Relaxed structures: Cu3VS3Se

In Cu3VS3Se, every V atom was replaced by Nb or Ta. Each began in the structure of Cu3VS3Se, and the atoms and the lattice relaxed within its symmetry.

Cu3VS3Se (R3m), relaxed in r2SCAN:
{"group": "R3m", "cell": {"a": 7.748, "c": 9.222}, "sites": [["Cu", "9b", 0.0056, 0.5028, 0.6664], ["S", "9b", 0.1788, 0.3576, 0.7542], ["Se", "3a", 0, 0, 0.4226], ["V", "3a", 0, 0, 0.1688]]}

Cu3NbS3Se (R3m), relaxed in r2SCAN:
{"group": "R3m", "cell": {"a": 7.885, "c": 9.41}, "sites": [["Cu", "9b", 0.0059, 0.503, 0.666], ["Nb", "3a", 0, 0, 0.1699], ["S", "9b", 0.1743, 0.3486, 0.7522], ["Se", "3a", 0, 0, 0.4289]]}

Cu3TaS3Se (R3m), relaxed in r2SCAN:
{"group": "R3m", "cell": {"a": 7.896, "c": 9.421}, "sites": [["Cu", "9b", 0.0055, 0.5028, 0.666], ["S", "9b", 0.1749, 0.3498, 0.7523], ["Se", "3a", 0, 0, 0.4283], ["Ta", "3a", 0, 0, 0.1699]]}

Cu3TaS3Se (R3m), held on the lattice of Cu3VS3Se, relaxed in r2SCAN:
{"group": "R3m", "cell": {"a": 7.748, "c": 9.222}, "sites": [["Cu", "9b", 0.0049, 0.5024, 0.6662], ["S", "9b", 0.1718, 0.3436, 0.7503], ["Se", "3a", 0, 0, 0.434], ["Ta", "3a", 0, 0, 0.1698]]}

Cu3TaS3Se (R3m), held on the lattice of Cu3VS3Se, relaxed in PBEsol:
{"group": "R3m", "cell": {"a": 7.661, "c": 9.102}, "sites": [["Cu", "9b", 0.0049, 0.5025, 0.6663], ["S", "9b", 0.1701, 0.3402, 0.749], ["Se", "3a", 0, 0, 0.4376], ["Ta", "3a", 0, 0, 0.17]]}
